Relaxed structures from a DFT study of SiN(C(CH3)(NCH3))(CH3) adsorbed on Si-terminated IrSi(011) (axes b < a < c)

They can include metastable forms and reference structures, such as a clean host or a free molecule. Learned potentials proposed many of the starting structures, and made any amorphous part.

A slab (C4H9Ir48N2Si49), relaxed in rev-vdW-DF2 with the first 48 atoms held:
112
Lattice="13.176 0 0 -5.5698 11.9409 0 0 0 25" pbc="T T F"
Si 6.923 2.416 6
Si -0.296 2.818 6
Si 2.237 5.401 6
Si 8.194 5.803 6
Si -2.449 8.386 6
Si 3.507 8.788 6
Si 6.04 11.371 6
Si -1.179 11.774 6
Ir 0.398 0.6 6.788
Ir 4.62 2.107 6.788
Ir 8.888 3.585 6.788
Ir -0.066 5.092 6.788
Ir 4.201 6.571 6.788
Ir 8.423 8.078 6.788
Ir -0.485 9.556 6.788
Ir 3.737 11.063 6.788
Ir 6.696 0.194 7.05
Ir 10.963 1.672 7.05
Ir 2.009 3.179 7.05
Ir 6.277 4.657 7.05
Ir -2.677 6.164 7.05
Ir 1.59 7.643 7.05
Ir 5.812 9.15 7.05
Ir -3.096 10.628 7.05
Si 2.703 0.961 7.837
Si 8.66 1.364 7.837
Si 11.193 3.947 7.837
Si 3.973 4.349 7.837
Si 6.506 6.932 7.837
Si -0.713 7.334 7.837
Si 1.82 9.917 7.837
Si 7.777 10.319 7.837
Si 12.434 0.724 8.916
Si 5.215 1.126 8.916
Si 7.747 3.709 8.916
Si 0.528 4.111 8.916
Si 3.061 6.694 8.916
Si 9.018 7.096 8.916
Si -1.625 9.68 8.916
Si 4.331 10.082 8.916
Ir 10.131 0.415 9.704
Ir 1.222 1.894 9.704
Ir 5.444 3.401 9.704
Ir 9.712 4.879 9.704
Ir 0.758 6.386 9.704
Ir 5.025 7.864 9.704
Ir -3.929 9.371 9.704
Ir 0.339 10.849 9.704
Ir -1.372 2.984 9.925
Ir 2.841 4.489 9.922
Ir 7.119 5.969 9.915
Ir 2.429 8.964 9.92
Ir 6.644 10.463 9.92
Ir 7.528 1.506 9.983
Ir -1.821 7.513 9.957
Ir -2.286 11.932 9.95
Si 4.826 5.64 10.737
Si 3.516 2.272 10.779
Si 9.531 2.651 10.757
Si -1.18 5.275 10.761
Si 7.325 8.253 10.751
Si 0.149 8.636 10.784
Si 2.606 11.246 10.766
Si -4.57 11.609 10.755
Si -0.781 11.137 11.688
Si 0.112 2.178 11.876
Si 6.13 2.462 11.933
Si 8.626 5.156 11.88
Si 1.454 5.492 11.881
Si 3.935 8.132 11.871
Si -3.209 8.566 11.908
Si 5.286 11.504 11.889
Ir 11.003 1.866 12.648
Ir 2.198 3.298 12.6
Ir 6.312 4.841 12.572
Ir -2.503 6.317 12.631
Ir 1.611 7.825 12.573
Ir 5.98 9.279 12.607
Ir 6.721 0.209 12.835
Ir 8.384 2.883 12.792
Ir -0.48 4.358 12.82
Ir 3.703 5.888 12.799
Ir 8.024 7.348 12.811
Ir 3.329 10.32 12.782
Ir 7.539 11.848 12.839
Ir -0.951 8.961 12.929
Ir -2.987 10.834 12.892
Ir 4.184 1.376 13.028
Si 9.094 0.65 13.45
Si 10.354 4.073 13.414
Si 5.69 7.045 13.394
Si 1.813 1.151 13.456
Si 4.438 3.684 13.462
Si -0.255 6.647 13.451
Si 8.227 9.609 13.489
Si 1.196 9.864 13.752
Si -0.878 11.205 14.127
H 2.934 8.521 15.333
N 1.28 9.768 15.601
N -0.681 10.975 15.913
H -2.563 11.84 16.149
C 2.427 9.036 16.159
C 0.384 10.324 16.418
H 3.147 9.722 16.633
C -1.733 11.51 16.786
H 2.102 8.277 16.886
H 4.191 0.438 17.362
H -2.118 10.739 17.468
C 0.563 10.208 17.903
H 0.279 9.198 18.241
H 1.615 10.36 18.174
H -0.046 10.935 18.446

A slab (C4H9Ir48N2Si49), relaxed in rev-vdW-DF2 with the first 48 atoms held:
112
Lattice="13.176 0 0 -5.5698 11.9409 0 0 0 25" pbc="T T F"
Si 6.923 2.416 6
Si -0.296 2.818 6
Si 2.237 5.401 6
Si 8.194 5.803 6
Si -2.449 8.386 6
Si 3.507 8.788 6
Si 6.04 11.371 6
Si -1.179 11.774 6
Ir 0.398 0.6 6.788
Ir 4.62 2.107 6.788
Ir 8.888 3.585 6.788
Ir -0.066 5.092 6.788
Ir 4.201 6.571 6.788
Ir 8.423 8.078 6.788
Ir -0.485 9.556 6.788
Ir 3.737 11.063 6.788
Ir 6.696 0.194 7.05
Ir 10.963 1.672 7.05
Ir 2.009 3.179 7.05
Ir 6.277 4.657 7.05
Ir -2.677 6.164 7.05
Ir 1.59 7.643 7.05
Ir 5.812 9.15 7.05
Ir -3.096 10.628 7.05
Si 2.703 0.961 7.837
Si 8.66 1.364 7.837
Si 11.193 3.947 7.837
Si 3.973 4.349 7.837
Si 6.506 6.932 7.837
Si -0.713 7.334 7.837
Si 1.82 9.917 7.837
Si 7.777 10.319 7.837
Si 12.434 0.724 8.916
Si 5.215 1.126 8.916
Si 7.747 3.709 8.916
Si 0.528 4.111 8.916
Si 3.061 6.694 8.916
Si 9.018 7.096 8.916
Si -1.625 9.68 8.916
Si 4.331 10.082 8.916
Ir 10.131 0.415 9.704
Ir 1.222 1.894 9.704
Ir 5.444 3.401 9.704
Ir 9.712 4.879 9.704
Ir 0.758 6.386 9.704
Ir 5.025 7.864 9.704
Ir -3.929 9.371 9.704
Ir 0.339 10.849 9.704
Ir 3.313 0.02 9.945
Ir 7.536 1.51 9.929
Ir -1.378 2.973 9.918
Ir 2.853 4.493 9.928
Ir 7.114 5.966 9.921
Ir -1.846 7.479 9.923
Ir 2.427 8.943 9.907
Ir 6.648 10.471 9.924
Si -1.173 5.256 10.742
Si 0.132 8.627 10.738
Si 2.679 11.214 10.703
Si 3.517 2.272 10.8
Si 9.508 2.651 10.782
Si 4.829 5.648 10.768
Si 7.311 8.255 10.753
Si -4.548 11.609 10.765
Si 6.157 2.575 11.761
Si 0.119 2.146 11.893
Si 8.603 5.115 11.9
Si 1.467 5.46 11.885
Si 3.936 8.127 11.878
Si -3.233 8.492 11.882
Si -0.807 11.113 11.873
Si 5.244 11.498 11.911
Ir 6.802 0.225 12.549
Ir 10.945 1.886 12.622
Ir 2.22 3.252 12.625
Ir 6.318 4.89 12.64
Ir -2.534 6.244 12.593
Ir 1.613 7.811 12.57
Ir 5.969 9.283 12.62
Ir -3.058 10.85 12.647
Ir -0.483 4.322 12.796
Ir 3.696 5.898 12.829
Ir 8.016 7.348 12.811
Ir -1.005 8.846 12.8
Ir 3.313 10.314 12.773
Ir 7.497 11.868 12.829
Ir 8.305 2.843 12.969
Ir 4.337 1.419 13.051
Si -0.268 6.603 13.398
Si 5.675 7.079 13.438
Si 8.226 9.623 13.428
Si 0.993 9.97 13.404
Si 1.9 1.072 13.47
Si 4.45 3.724 13.496
Si 10.339 4.047 13.475
Si 9.104 0.636 13.623
Si 6.523 1.8 14.257
H 5.479 11.719 15.152
N 9.102 0.494 15.476
N 6.878 1.134 15.917
C 10.393 0.011 16.002
H 4.82 1.242 16.247
C 8.093 0.705 16.327
H 10.893 0.784 16.605
H 4.696 11.033 16.593
C 5.735 1.104 16.842
H 5.659 0.133 17.351
H 5.781 1.912 17.589
C 8.306 0.43 17.79
H 2.631 11.293 17.998
H 9.316 0.725 18.098
H 7.585 0.969 18.41

A slab (C4H9Ir48N2Si49), relaxed in rev-vdW-DF2 with the first 48 atoms held:
112
Lattice="13.176 0 0 -5.5698 11.9409 0 0 0 25" pbc="T T F"
Si 6.923 2.416 6
Si -0.296 2.818 6
Si 2.237 5.401 6
Si 8.194 5.803 6
Si -2.449 8.386 6
Si 3.507 8.788 6
Si 6.04 11.371 6
Si -1.179 11.774 6
Ir 0.398 0.6 6.788
Ir 4.62 2.107 6.788
Ir 8.888 3.585 6.788
Ir -0.066 5.092 6.788
Ir 4.201 6.571 6.788
Ir 8.423 8.078 6.788
Ir -0.485 9.556 6.788
Ir 3.737 11.063 6.788
Ir 6.696 0.194 7.05
Ir 10.963 1.672 7.05
Ir 2.009 3.179 7.05
Ir 6.277 4.657 7.05
Ir -2.677 6.164 7.05
Ir 1.59 7.643 7.05
Ir 5.812 9.15 7.05
Ir -3.096 10.628 7.05
Si 2.703 0.961 7.837
Si 8.66 1.364 7.837
Si 11.193 3.947 7.837
Si 3.973 4.349 7.837
Si 6.506 6.932 7.837
Si -0.713 7.334 7.837
Si 1.82 9.917 7.837
Si 7.777 10.319 7.837
Si 12.434 0.724 8.916
Si 5.215 1.126 8.916
Si 7.747 3.709 8.916
Si 0.528 4.111 8.916
Si 3.061 6.694 8.916
Si 9.018 7.096 8.916
Si -1.625 9.68 8.916
Si 4.331 10.082 8.916
Ir 10.131 0.415 9.704
Ir 1.222 1.894 9.704
Ir 5.444 3.401 9.704
Ir 9.712 4.879 9.704
Ir 0.758 6.386 9.704
Ir 5.025 7.864 9.704
Ir -3.929 9.371 9.704
Ir 0.339 10.849 9.704
Ir 7.549 1.519 9.946
Ir -1.379 2.992 9.928
Ir 2.834 4.487 9.907
Ir 7.114 5.975 9.929
Ir -1.845 7.476 9.921
Ir 2.434 8.959 9.924
Ir 6.638 10.456 9.918
Ir -2.256 11.937 9.923
Si 3.518 2.274 10.739
Si 4.785 5.676 10.703
Si -4.555 11.607 10.742
Si 9.503 2.656 10.8
Si -1.167 5.271 10.768
Si 7.314 8.245 10.782
Si 0.146 8.623 10.753
Si 2.629 11.235 10.765
Si 8.662 5.176 11.761
Si 0.084 2.146 11.885
Si 6.168 2.474 11.873
Si 1.457 5.511 11.879
Si 3.959 8.121 11.911
Si -3.245 8.467 11.9
Si -0.751 11.109 11.882
Si 5.256 11.465 11.893
Ir 6.26 4.767 12.549
Ir 6.881 0.323 12.648
Ir 10.941 1.894 12.625
Ir 2.152 3.272 12.57
Ir -2.483 6.301 12.639
Ir 1.646 7.841 12.621
Ir 6.014 9.224 12.622
Ir -3.085 10.792 12.593
Ir 4.197 1.337 12.801
Ir -0.461 4.35 12.83
Ir 3.703 5.87 12.774
Ir -0.974 8.879 12.811
Ir 3.342 10.319 12.829
Ir 7.482 11.838 12.796
Ir 7.997 7.236 12.969
Ir 8.384 3.038 13.052
Si 1.854 1.056 13.398
Si 4.371 3.622 13.405
Si -0.227 6.643 13.438
Si 0.999 10.031 13.428
Si 9.101 0.683 13.47
Si 10.425 4.115 13.496
Si 8.229 9.589 13.475
Si 5.66 7.028 13.623
Si 7.804 5.181 14.258
H 4.074 8.443 15.155
N 5.533 6.969 15.476
N 7.047 5.217 15.916
C 4.558 7.941 16.003
H 8.007 3.393 16.239
C 6.146 6.139 16.326
H 3.775 7.444 16.595
H 5.054 8.716 16.608
C 7.494 4.161 16.837
H 6.642 3.682 17.338
H 8.204 4.537 17.59
C 5.803 6.216 17.788
H 4.854 5.691 17.989
H 5.671 7.258 18.102
H 6.58 5.764 18.411
